Relaxed structures from a DFT study of an O vacancy near the interface of amorphous HfO2 on amorphous Al2O3

They can include metastable forms and reference structures, such as a clean host or a free molecule. Learned potentials proposed many of the starting structures, and made any amorphous part.

A reaction's end (Al52HHf40O157, charge +1), relaxed in r2SCAN:
250
Lattice="11 0 0 0 11 0 0 0 23.3476" pbc="T T T"
Al 3.314 7.174 0.019
O 0.765 4.531 0.153
Hf 0.054 6.565 0.256
Hf 1.202 9.511 0.334
Hf 4.705 2.319 0.45
O 2.431 0.178 0.533
O 9.683 3.091 0.513
O 3.764 5.466 0.527
O 7.115 7.262 0.644
Hf 8.182 1.856 0.827
Hf 4.515 10.005 0.972
Hf 8.061 8.954 1.091
O 1.75 7.617 1.167
O 10.04 8.23 1.154
O 4.424 7.838 1.329
O 8.595 10.988 1.485
O 7.485 4.973 1.586
O 0.996 1.946 1.674
Hf 5.365 5.837 1.847
O 6.309 9.837 1.811
O 4.408 1.165 2.014
O 5.069 3.773 1.963
O 10.189 5.644 2.015
Hf 0.075 3.773 2.148
O 0.876 9.87 2.345
O 7.064 1.772 2.635
Hf 2.342 0.723 2.747
O 3.436 9.938 2.656
O 1.653 4.416 3.033
Hf 2.889 7.998 3.066
Hf 10.656 8.349 3.143
O 8.427 9.034 3.175
Hf 8.432 5.257 3.325
O 3.906 6.284 3.328
Hf 7.364 10.89 3.378
O 9.536 3.469 3.52
O 6.594 6.454 3.496
Hf 5.278 2.629 3.658
O 1.165 7.188 3.69
O 3.471 1.815 4.134
O 9.404 6.956 4.174
O 7.076 3.969 4.343
O 1.235 0.863 4.427
O 8.945 0.56 4.492
O 4.49 4.215 4.615
Hf 2.593 5.155 4.597
Hf 7.442 7.924 4.732
O 6.35 9.746 4.755
Hf 8.37 2.51 5.039
O 3.183 8.513 4.965
O 10.743 9.161 4.97
O 6.427 1.552 5.154
Hf 10.743 0.104 5.465
O 1.882 3.5 5.546
Hf 5.694 5.543 5.634
O 7.724 6.045 5.768
O 5.73 7.569 5.856
O 1.28 6.034 6.021
Hf 4.61 9.254 6.029
O 4.152 0.238 6.083
Hf 2.604 1.614 6.063
O 10.009 5.045 6.104
Hf 10.477 7.151 6.061
O 10.274 2.089 6.187
O 8.57 8.575 6.229
O 3.785 5.838 6.476
O 1.403 0.003 6.804
O 8.069 3.146 6.911
O 4.302 2.785 6.995
Hf 0.595 4.083 6.976
Hf 5.62 1.213 7.17
O 0.862 8.197 7.282
O 9.874 10.618 7.397
O 7.687 0.796 7.511
O 6.242 4.99 7.521
Hf 8.386 5.082 7.482
Hf 2.481 6.931 7.626
Hf 7.896 9.811 7.573
O 5.851 10.076 7.71
O 1.59 2.396 7.811
O 9.57 6.87 7.849
O 3.669 8.653 7.845
Hf 9.384 1.779 8.072
Hf 0.63 9.928 8.319
O 10.041 3.785 8.425
O 1.507 5.256 8.352
Hf 4.817 4.027 8.59
O 3.879 0.733 8.689
O 5.963 2.36 8.907
O 10.982 0.804 9.345
O 4.087 5.907 9.319
O 8.351 9.217 9.367
Hf 4.283 9.852 9.421
Hf 2.221 1.637 9.571
O 8.338 5.444 9.555
O 3.134 3.512 9.67
O 2.112 10.287 9.741
O 2.009 7.263 9.829
Hf 9.414 7.299 9.834
O 10.909 8.717 9.88
O 8.806 2.162 9.982
O 5.825 8.4 10.061
Hf 2.121 5.241 10.267
Hf 9.544 4.018 10.501
O 5.835 10.893 10.487
O 0.715 3.807 10.561
Hf 5.601 1.87 10.824
O 5.579 3.973 10.797
Hf 4.649 7.013 10.9
O 10.501 6.036 10.999
Hf 7.267 9.571 11.082
O 3.716 1.535 11.209
Hf 1.484 8.799 11.24
O 3.608 8.793 11.185
Hf 10.232 0.785 11.26
O 1.279 1.462 11.536
O 8.392 7.831 11.48
O 8.266 0.25 11.776
O 3.176 5.991 11.977
O 10.12 2.652 12.098
O 8.209 4.375 12.15
O 6.211 6.352 12.086
O 0.01 10.089 12.102
Al 0.831 3.164 12.216
Al 6.475 4.573 12.151
Al 2.74 1.239 12.676
O 6.502 2.197 12.681
Al 10.76 6.253 12.746
O 1.101 7.437 12.808
Al 7.567 7.232 12.944
O 6.868 8.949 13.032
O 0.63 4.754 13.105
Al 8.221 1.376 13.275
O 2.106 10.601 13.276
O 2.213 2.883 13.353
O 4.314 0.593 13.503
O 9.113 6.307 13.565
Al 2.721 6.689 13.592
O 9.879 0.747 13.693
Al 0.354 10.675 13.889
Al 8.443 4.527 14.001
Al 5.694 1.418 14.069
O 3.329 8.345 14.09
O 8.64 2.801 14.344
O 4.476 6.151 14.311
Al 3.541 10.122 14.251
O 7.107 0.432 14.406
Al 6.896 9.709 14.618
Al 1.566 4.091 14.664
O 6.804 7.069 14.809
Al 5.931 5.421 14.945
O 0.87 1.19 14.991
Al 10.26 2.104 14.963
O 2.054 5.826 15.047
Al 4.719 7.758 15.038
H 5.789 3.297 15.186
O 5.238 9.501 15.228
O 10.825 9.627 15.22
O 10.868 3.808 15.349
O 5.356 2.456 15.478
O 8.231 9.136 15.605
O 8.471 5.179 15.803
O 3.239 10.955 15.792
Al 8.274 7.303 15.936
O 2.45 3.218 15.986
Al 2.222 1.399 16.071
O 10.029 7.064 16.218
O 9.655 1.198 16.347
Al 10.307 5.175 16.445
Al 9.328 10.399 16.369
Al 0.087 8.456 16.516
O 4.272 7.34 16.683
O 5.932 4.98 16.791
Al 2.352 6.272 16.8
Al 4.317 10.351 17.115
O 1.651 7.926 17.154
Al 5.578 2.302 17.303
Al 7.681 4.662 17.348
O 0.795 5.499 17.337
O 7.277 2.855 17.405
O 7.391 7.19 17.49
O 5.4 0.644 17.64
Al 8.547 1.646 17.598
O 10.356 9.685 17.648
O 8.006 10.976 17.589
O 2.581 1.583 17.77
Al 2.593 3.427 17.777
Al 5.629 7.601 17.794
O 9.63 4.401 17.947
O 3.247 5.188 17.909
O 5.486 9.297 17.994
O 2.903 10.1 18.203
O 4.482 3.188 18.398
Al 4.968 4.988 18.421
Al 2.112 8.657 18.703
Al 6.768 10.343 18.659
O 1.213 3.554 18.937
Al 0.214 5.05 19.022
O 7.643 5.143 19.074
O 9.164 2.068 19.158
O 5.355 6.584 19.161
Al 10.707 10.393 19.25
Al 2.692 0.537 19.282
Al 8.003 7.03 19.281
O 0.865 0.671 19.539
O 9.719 6.956 19.519
O 7.58 8.926 19.48
Al 8.853 3.868 19.609
O 0.699 9.015 19.703
O 1.133 6.295 19.944
O 3.094 7.938 19.935
O 6.723 0.467 20.125
Al 1.012 2.338 20.207
O 2.77 2.024 20.307
O 5.377 4.456 20.275
Al 3.996 3.247 20.421
O 9.467 10.793 20.408
O 10.317 4.255 20.541
Al 0.008 7.583 20.474
O 3.806 10.667 20.526
Al 8.29 1.297 20.559
Al 2.706 6.335 20.779
O 7.879 3.074 20.888
Al 5.742 6.115 20.988
O 7.269 7.03 21
O 2.99 4.56 21.123
Al 3.997 8.91 21.148
Al 7.247 8.777 21.198
Al 5.299 0.342 21.277
O 5.09 2.274 21.434
O 5.664 9.412 21.577
Al 6.413 3.514 21.66
O 4.338 6.987 21.715
O 0.49 2.433 21.914
O 0.08 8.116 22.184
Al 9.553 10.64 22.157
O 8.495 1.03 22.331
Al 10.39 3.89 22.359
O 6.412 5.127 22.414
O 1.945 6.371 22.421
O 8.39 9.327 22.442
O 9.452 5.557 22.718
O 3.121 8.984 22.774
Al 2.513 4.586 22.903
O 0.094 10.977 22.894
O 5.176 0.427 23.051
O 2.837 2.821 23.229
Al 1.359 1.568 23.283
O 6.64 2.748 23.314
Al 7.791 5.748 23.341

A reaction's end (Al52HHf40O157, charge +1), relaxed in HSE06:
250
Lattice="11 0 0 0 11 0 0 0 23.3476" pbc="T T T"
Al 3.317 7.164 0.013
O 0.766 4.517 0.15
Hf 0.059 6.553 0.23
Hf 1.202 9.5 0.35
Hf 4.707 2.289 0.428
O 2.419 0.17 0.544
O 9.683 3.071 0.509
O 3.766 5.458 0.529
O 7.161 7.278 0.588
Hf 8.182 1.833 0.795
Hf 4.538 9.991 0.971
Hf 8.102 8.945 1.088
O 1.762 7.602 1.153
O 10.095 8.239 1.159
O 4.434 7.825 1.327
O 8.608 10.981 1.482
O 7.466 4.999 1.572
O 1 1.939 1.681
O 6.338 9.821 1.802
O 5.07 3.753 1.945
Hf 5.348 5.809 1.853
O 4.416 1.153 2.004
O 10.19 5.648 2.013
Hf 0.083 3.772 2.141
O 0.919 9.825 2.373
O 7.077 1.761 2.617
O 3.465 9.939 2.65
Hf 2.357 0.717 2.753
O 1.642 4.402 3.054
Hf 2.911 8.005 3.051
Hf 10.69 8.295 3.166
O 8.46 9.016 3.172
Hf 8.438 5.263 3.3
O 3.919 6.286 3.329
Hf 7.404 10.888 3.359
O 9.547 3.493 3.53
O 6.616 6.464 3.507
Hf 5.283 2.635 3.653
O 1.218 7.147 3.688
O 3.47 1.836 4.128
O 9.432 6.944 4.213
O 7.093 3.976 4.331
O 1.254 0.851 4.44
O 8.974 0.565 4.485
O 4.5 4.239 4.586
Hf 2.578 5.185 4.596
Hf 7.48 7.929 4.744
O 6.41 9.755 4.764
O 3.224 8.513 4.948
Hf 8.391 2.512 5.037
O 10.779 9.134 4.989
O 6.453 1.571 5.141
Hf 10.766 0.095 5.478
O 1.879 3.543 5.583
Hf 5.709 5.565 5.593
O 7.743 6.044 5.784
O 5.758 7.585 5.85
Hf 4.633 9.277 6.017
O 4.154 0.247 6.059
Hf 2.617 1.647 6.079
O 1.306 6.077 6.064
O 10.277 2.08 6.193
O 10.034 5.113 6.199
Hf 10.464 7.185 6.155
O 8.603 8.559 6.271
O 3.805 5.839 6.478
O 1.407 0.031 6.832
O 4.301 2.782 6.923
O 8.113 3.177 6.907
Hf 0.631 4.153 7.036
Hf 5.64 1.225 7.139
O 0.853 8.195 7.381
O 9.899 10.624 7.414
O 7.729 0.82 7.485
O 6.252 5.005 7.487
Hf 8.362 5.098 7.502
Hf 7.917 9.839 7.582
Hf 2.551 6.961 7.65
O 5.872 10.124 7.68
O 1.578 2.45 7.848
O 3.675 8.714 7.834
O 9.508 6.861 7.974
Hf 9.412 1.801 8.076
O 1.485 5.367 8.426
Hf 0.665 9.974 8.365
O 10.031 3.85 8.467
Hf 4.812 4.035 8.513
O 3.827 0.8 8.645
O 5.941 2.344 8.839
O 4.09 5.93 9.268
O 10.988 0.816 9.381
O 8.384 9.284 9.386
Hf 4.28 9.968 9.412
Hf 2.215 1.676 9.615
O 3.195 3.531 9.684
O 8.147 5.413 9.686
O 2.128 10.358 9.767
Hf 9.495 7.441 9.904
O 8.869 2.182 10.003
O 2.256 7.34 9.978
O 5.776 8.49 10.003
O 0.006 8.726 9.963
Hf 2.211 5.249 10.296
O 5.845 0.011 10.42
Hf 9.667 4.006 10.544
O 5.718 4.069 10.524
O 0.817 3.79 10.571
Hf 5.603 1.99 10.841
Hf 4.495 7.174 10.851
Al 6.981 5.115 11.048
O 10.487 6.037 10.998
Hf 7.209 9.638 11.069
Hf 10.193 0.832 11.311
O 3.733 1.556 11.253
O 3.658 8.999 11.251
Hf 1.556 8.931 11.402
O 8.389 7.903 11.502
O 1.292 1.447 11.594
O 8.244 0.279 11.767
O 6.226 6.479 11.888
O 3.238 5.952 12.002
O 10.186 2.716 12.102
O 8.214 4.409 12.057
O 10.977 10.122 12.13
Al 0.902 3.169 12.241
Al 2.757 1.213 12.727
O 6.447 2.099 12.679
Al 10.758 6.259 12.761
O 1.121 7.435 12.819
Al 7.479 7.326 12.959
O 6.804 9.078 12.99
O 0.665 4.773 13.095
O 2.13 10.442 13.196
Al 8.097 1.355 13.304
O 2.251 2.898 13.373
O 9.067 6.307 13.525
Al 2.765 6.586 13.619
O 4.23 0.644 13.668
O 9.82 0.77 13.655
Al 8.352 4.562 13.922
Al 0.329 10.684 13.885
H 6.667 4.664 14.023
O 3.541 8.177 13.985
Al 5.616 1.554 14.171
O 8.601 2.837 14.266
Al 3.572 10.003 14.258
O 4.463 5.864 14.419
O 7.015 0.483 14.494
Al 6.827 9.731 14.646
Al 1.541 4.062 14.689
O 6.773 7.244 14.703
O 0.853 1.193 14.891
Al 10.2 2.123 14.904
Al 4.914 7.537 15.003
Al 5.452 4.652 15.138
O 2.012 5.802 15.068
O 10.801 9.634 15.204
O 5.282 2.87 15.317
O 10.837 3.8 15.327
O 5.178 9.482 15.264
O 8.207 9.167 15.596
O 8.423 5.197 15.776
O 3.029 10.758 15.771
Al 8.21 7.289 15.877
Al 2.187 1.314 16.043
O 2.415 3.165 15.991
O 9.986 7.071 16.176
O 9.609 1.2 16.292
Al 9.313 10.398 16.34
Al 10.24 5.171 16.417
Al 0.057 8.449 16.494
O 4.353 7.336 16.665
Al 2.263 6.237 16.811
O 5.869 4.885 16.883
Al 4.343 10.313 16.98
Al 5.511 2.437 17.106
O 1.63 7.911 17.138
O 5.265 0.77 17.158
O 7.253 2.847 17.343
Al 7.659 4.651 17.328
O 0.716 5.492 17.336
O 7.376 7.168 17.477
Al 8.496 1.636 17.554
O 10.35 9.693 17.62
O 8.012 10.956 17.605
O 2.477 1.528 17.748
Al 2.55 3.366 17.782
Al 5.638 7.64 17.808
O 9.579 4.368 17.915
O 3.196 5.172 17.889
O 5.552 9.369 18.007
O 2.981 10.062 18.204
O 4.416 3.166 18.387
Al 4.908 4.989 18.445
Al 2.128 8.65 18.676
Al 6.917 10.215 18.721
O 1.173 3.539 18.939
Al 0.16 5.043 19.023
O 9.127 2.042 19.118
O 7.628 5.116 19.066
O 5.339 6.592 19.166
Al 10.705 10.373 19.225
Al 2.691 0.5 19.252
Al 8.023 6.949 19.272
O 9.747 6.847 19.496
O 7.671 8.83 19.521
O 0.866 0.626 19.566
Al 8.827 3.826 19.577
O 0.682 8.976 19.654
O 1.135 6.248 19.948
O 3.066 7.921 19.944
O 6.714 0.421 20.079
Al 1.014 2.308 20.196
O 2.767 1.997 20.27
O 5.36 4.441 20.251
Al 3.99 3.217 20.381
Al 0.018 7.544 20.442
O 9.457 10.776 20.377
Al 8.274 1.275 20.523
O 10.277 4.211 20.535
O 3.792 10.646 20.538
Al 2.702 6.311 20.776
O 7.848 3.035 20.855
Al 5.731 6.091 20.974
O 7.283 6.964 21.008
O 3.001 4.537 21.121
Al 3.99 8.892 21.14
Al 5.297 0.306 21.247
Al 7.263 8.7 21.232
O 5.082 2.249 21.412
O 5.679 9.374 21.53
Al 6.399 3.49 21.636
O 4.334 6.972 21.711
O 0.501 2.417 21.911
Al 9.559 10.629 22.122
O 0.07 8.072 22.153
O 8.494 1.01 22.3
Al 10.388 3.868 22.348
O 6.394 5.096 22.4
O 1.951 6.349 22.421
O 8.408 9.315 22.436
O 9.454 5.53 22.72
O 3.133 8.975 22.781
Al 2.52 4.571 22.894
O 0.086 10.945 22.889
O 5.179 0.397 23.026
O 2.841 2.81 23.231
Al 1.363 1.566 23.289
O 6.636 2.724 23.293
Al 7.781 5.741 23.306

A reaction's end (Al52HHf40O157, charge +1), relaxed in HSE06:
250
Lattice="11 0 0 0 11 0 0 0 23.3476" pbc="T T T"
Al 3.321 7.162 0.01
O 0.773 4.518 0.154
Hf 0.059 6.551 0.243
Hf 1.199 9.502 0.335
Hf 4.711 2.303 0.438
O 2.421 0.171 0.53
O 9.691 3.065 0.509
O 3.776 5.456 0.519
O 7.136 7.248 0.621
Hf 8.181 1.836 0.797
Hf 4.522 9.993 0.96
O 10.06 8.224 1.149
Hf 8.072 8.933 1.066
O 1.752 7.606 1.159
O 4.425 7.825 1.327
O 8.595 10.977 1.471
O 7.473 4.973 1.581
O 1.011 1.944 1.68
O 6.323 9.819 1.786
Hf 5.358 5.822 1.854
O 4.404 1.157 2.006
O 5.069 3.759 1.963
O 10.189 5.634 2.009
Hf 0.08 3.77 2.15
O 0.886 9.854 2.348
O 7.066 1.754 2.62
O 3.438 9.931 2.634
Hf 2.359 0.721 2.75
O 1.637 4.408 3.068
Hf 2.895 7.998 3.059
Hf 10.661 8.342 3.145
O 8.445 9.021 3.155
Hf 8.436 5.259 3.311
O 3.901 6.277 3.322
Hf 7.397 10.878 3.346
O 9.542 3.481 3.527
O 6.604 6.454 3.499
Hf 5.292 2.631 3.663
O 1.178 7.195 3.707
O 3.486 1.821 4.144
O 9.421 6.956 4.187
O 7.092 3.969 4.337
O 1.262 0.858 4.441
O 8.958 0.563 4.484
O 4.509 4.227 4.618
Hf 2.608 5.154 4.605
Hf 7.467 7.927 4.733
O 6.368 9.75 4.727
O 3.231 8.531 4.945
Hf 8.382 2.509 5.046
O 10.761 9.157 4.978
O 6.442 1.581 5.177
Hf 10.76 0.111 5.468
O 1.898 3.521 5.59
Hf 5.721 5.552 5.634
O 7.746 6.046 5.764
O 5.761 7.582 5.862
Hf 4.647 9.279 6.014
O 4.168 0.261 6.109
Hf 2.618 1.631 6.087
O 10.064 5.088 6.147
O 1.332 6.053 6.063
Hf 10.521 7.18 6.082
O 10.277 2.072 6.188
O 8.574 8.603 6.229
O 3.814 5.865 6.478
O 1.401 0.028 6.827
O 8.114 3.171 6.914
O 4.329 2.81 7.02
Hf 0.643 4.139 7.035
Hf 5.644 1.244 7.188
O 0.913 8.204 7.322
O 9.888 10.628 7.406
O 7.718 0.82 7.533
O 6.267 4.995 7.518
Hf 8.417 5.106 7.481
Hf 2.556 6.951 7.637
Hf 7.914 9.834 7.58
O 5.873 10.11 7.697
O 1.597 2.43 7.846
O 3.697 8.683 7.846
O 9.581 6.919 7.859
Hf 9.42 1.801 8.079
Hf 0.623 9.945 8.338
O 10.069 3.808 8.437
O 1.504 5.359 8.435
Hf 4.873 4.032 8.622
O 3.87 0.788 8.704
O 5.989 2.364 8.939
O 10.986 0.816 9.38
O 4.114 5.889 9.355
O 8.37 9.225 9.372
Hf 4.283 9.926 9.415
O 8.357 5.471 9.54
Hf 2.203 1.656 9.618
O 3.175 3.51 9.701
O 2.103 10.335 9.736
Hf 9.405 7.331 9.847
O 10.986 8.675 9.904
O 8.876 2.184 10.013
O 2.261 7.302 10.038
O 5.773 8.431 10.062
Hf 2.198 5.223 10.304
O 5.851 10.928 10.436
Hf 9.564 4.065 10.516
O 0.768 3.825 10.575
O 5.587 3.963 10.815
Hf 5.568 1.877 10.872
Hf 4.482 7.166 10.902
O 10.463 6.042 11.015
Hf 7.247 9.595 11.075
Hf 10.177 0.893 11.303
O 3.689 1.487 11.262
Hf 1.497 8.967 11.308
O 3.623 8.998 11.255
O 8.324 7.821 11.479
O 1.261 1.478 11.602
O 8.237 0.274 11.78
O 10.155 2.756 12.142
O 8.199 4.418 12.103
Al 6.485 4.68 12.097
O 3.2 5.97 12.147
O 6.065 6.419 12.121
O 10.963 10.151 12.089
Al 0.857 3.222 12.243
Al 2.712 1.222 12.742
O 6.452 2.098 12.706
Al 10.641 6.278 12.754
O 0.943 7.533 12.83
Al 7.456 7.29 12.969
O 6.826 9.047 12.993
O 0.673 4.865 13.109
O 2.116 10.434 13.21
Al 8.111 1.317 13.336
O 2.235 2.946 13.351
H 4.439 5.576 13.538
Al 2.385 6.752 13.548
O 9.015 6.33 13.582
O 4.219 0.641 13.653
O 9.824 0.752 13.675
Al 0.324 10.666 13.864
Al 8.314 4.526 13.993
O 3.479 8.112 14.006
Al 5.625 1.495 14.181
O 8.6 2.795 14.32
Al 3.566 9.995 14.252
O 7.011 0.422 14.495
O 4.611 5.691 14.489
Al 1.568 4.094 14.684
O 6.746 7.269 14.746
Al 6.834 9.662 14.653
O 0.886 1.19 14.859
Al 10.229 2.116 14.904
Al 4.89 7.518 14.992
Al 5.796 4.478 15.082
O 2.076 5.838 15.052
O 5.153 9.438 15.218
O 10.825 9.626 15.207
O 10.859 3.809 15.311
O 5.354 2.734 15.411
O 8.229 9.152 15.612
O 8.444 5.18 15.807
O 3.09 10.799 15.776
Al 8.23 7.277 15.876
Al 2.194 1.333 16.033
O 2.422 3.171 15.979
O 10.009 7.059 16.181
O 9.684 1.196 16.318
Al 10.286 5.174 16.424
Al 9.331 10.395 16.352
Al 0.072 8.443 16.506
O 4.311 7.226 16.627
Al 2.363 6.259 16.81
O 5.932 4.853 16.876
Al 4.315 10.315 17.03
O 1.652 7.913 17.143
Al 5.58 2.354 17.196
O 0.783 5.491 17.312
O 5.375 0.667 17.411
O 7.309 2.838 17.404
Al 7.697 4.664 17.379
O 7.383 7.133 17.466
Al 8.575 1.642 17.58
O 10.368 9.683 17.629
O 8.037 10.976 17.593
O 2.53 1.526 17.734
Al 2.586 3.365 17.77
Al 5.63 7.569 17.765
O 9.632 4.394 17.939
O 3.229 5.141 17.901
O 5.507 9.284 17.935
O 2.95 10.066 18.209
O 4.454 3.135 18.395
Al 4.944 4.945 18.434
Al 6.801 10.297 18.624
Al 2.115 8.648 18.693
O 1.201 3.522 18.921
Al 0.218 5.025 19
O 9.188 2.047 19.149
O 7.668 5.131 19.104
O 5.34 6.559 19.141
Al 10.705 10.373 19.236
Al 2.69 0.507 19.259
Al 8.01 7.003 19.267
O 0.865 0.638 19.546
O 9.722 6.944 19.511
O 7.585 8.893 19.453
Al 8.863 3.839 19.607
O 0.694 8.993 19.684
O 1.134 6.264 19.935
O 3.08 7.92 19.936
O 6.706 0.437 20.076
Al 1.009 2.312 20.197
O 2.766 2.001 20.275
O 5.37 4.433 20.253
Al 3.991 3.218 20.395
O 9.457 10.767 20.388
Al 8.279 1.267 20.522
O 10.323 4.224 20.541
Al 0.015 7.558 20.459
O 3.795 10.65 20.527
Al 2.707 6.314 20.772
O 7.864 3.033 20.855
Al 5.745 6.098 20.962
O 7.261 7.023 20.98
O 2.997 4.54 21.116
Al 3.993 8.894 21.139
Al 7.245 8.763 21.172
Al 5.294 0.319 21.254
O 5.085 2.256 21.421
Al 6.411 3.493 21.632
O 5.665 9.399 21.551
O 4.34 6.971 21.701
O 0.506 2.414 21.913
Al 9.55 10.625 22.133
O 0.082 8.082 22.169
O 8.485 1.009 22.303
Al 10.403 3.87 22.357
O 6.429 5.106 22.377
O 1.953 6.352 22.417
O 8.386 9.314 22.421
O 9.458 5.529 22.719
O 3.13 8.972 22.775
Al 2.524 4.575 22.892
O 0.08 10.947 22.889
O 5.172 0.413 23.034
O 2.846 2.814 23.228
Al 1.371 1.571 23.289
O 6.639 2.737 23.296
Al 7.791 5.725 23.327
